Relaxed crystal structures

Co7SnSi16 (Fm-3m), relaxed in r2SCAN:
{"group": "Fm-3m", "cell": {"a": 10.866}, "sites": [["Co", "4a", 0, 0, 0], ["Co", "24d", 0, 0.25, 0.25], ["Sn", "4b", 0.5, 0.5, 0.5], ["Si", "32f", 0.122, 0.122, 0.122], ["Si", "32f", 0.3602, 0.3602, 0.3602]]}

Co7PtSi16 (Fm-3m), relaxed in r2SCAN:
{"group": "Fm-3m", "cell": {"a": 10.734}, "sites": [["Co", "4a", 0, 0, 0], ["Co", "24d", 0, 0.25, 0.25], ["Pt", "4b", 0.5, 0.5, 0.5], ["Si", "32f", 0.124, 0.124, 0.124], ["Si", "32f", 0.3679, 0.3679, 0.3679]]}

Co7ZnSi16 (Fm-3m), relaxed in r2SCAN:
{"group": "Fm-3m", "cell": {"a": 10.712}, "sites": [["Co", "4a", 0, 0, 0], ["Co", "24d", 0, 0.25, 0.25], ["Zn", "4b", 0.5, 0.5, 0.5], ["Si", "32f", 0.1237, 0.1237, 0.1237], ["Si", "32f", 0.3681, 0.3681, 0.3681]]}

MgCo7Si16 (Fm-3m), relaxed in r2SCAN:
{"group": "Fm-3m", "cell": {"a": 10.806}, "sites": [["Mg", "4a", 0, 0, 0], ["Co", "4b", 0.5, 0.5, 0.5], ["Co", "24d", 0, 0.25, 0.25], ["Si", "32f", 0.1366, 0.1366, 0.1366], ["Si", "32f", 0.3772, 0.3772, 0.3772]]}

Co7Si16As (Fm-3m), relaxed in r2SCAN:
{"group": "Fm-3m", "cell": {"a": 10.776}, "sites": [["Co", "4a", 0, 0, 0], ["Co", "24d", 0, 0.25, 0.25], ["Si", "32f", 0.1223, 0.1223, 0.1223], ["Si", "32f", 0.3632, 0.3632, 0.3632], ["As", "4b", 0.5, 0.5, 0.5]]}

Co7PdSi16 (Fm-3m), relaxed in r2SCAN:
{"group": "Fm-3m", "cell": {"a": 10.726}, "sites": [["Co", "4a", 0, 0, 0], ["Co", "24d", 0, 0.25, 0.25], ["Pd", "4b", 0.5, 0.5, 0.5], ["Si", "32f", 0.124, 0.124, 0.124], ["Si", "32f", 0.3682, 0.3682, 0.3682]]}

Co7Si16Bi (Fm-3m), relaxed in r2SCAN:
{"group": "Fm-3m", "cell": {"a": 10.931}, "sites": [["Co", "4a", 0, 0, 0], ["Co", "24d", 0, 0.25, 0.25], ["Si", "32f", 0.1214, 0.1214, 0.1214], ["Si", "32f", 0.3569, 0.3569, 0.3569], ["Bi", "4b", 0.5, 0.5, 0.5]]}

Co7Si16Sb (Fm-3m), relaxed in r2SCAN:
{"group": "Fm-3m", "cell": {"a": 10.88}, "sites": [["Co", "4a", 0, 0, 0], ["Co", "24d", 0, 0.25, 0.25], ["Si", "32f", 0.1218, 0.1218, 0.1218], ["Si", "32f", 0.3592, 0.3592, 0.3592], ["Sb", "4b", 0.5, 0.5, 0.5]]}
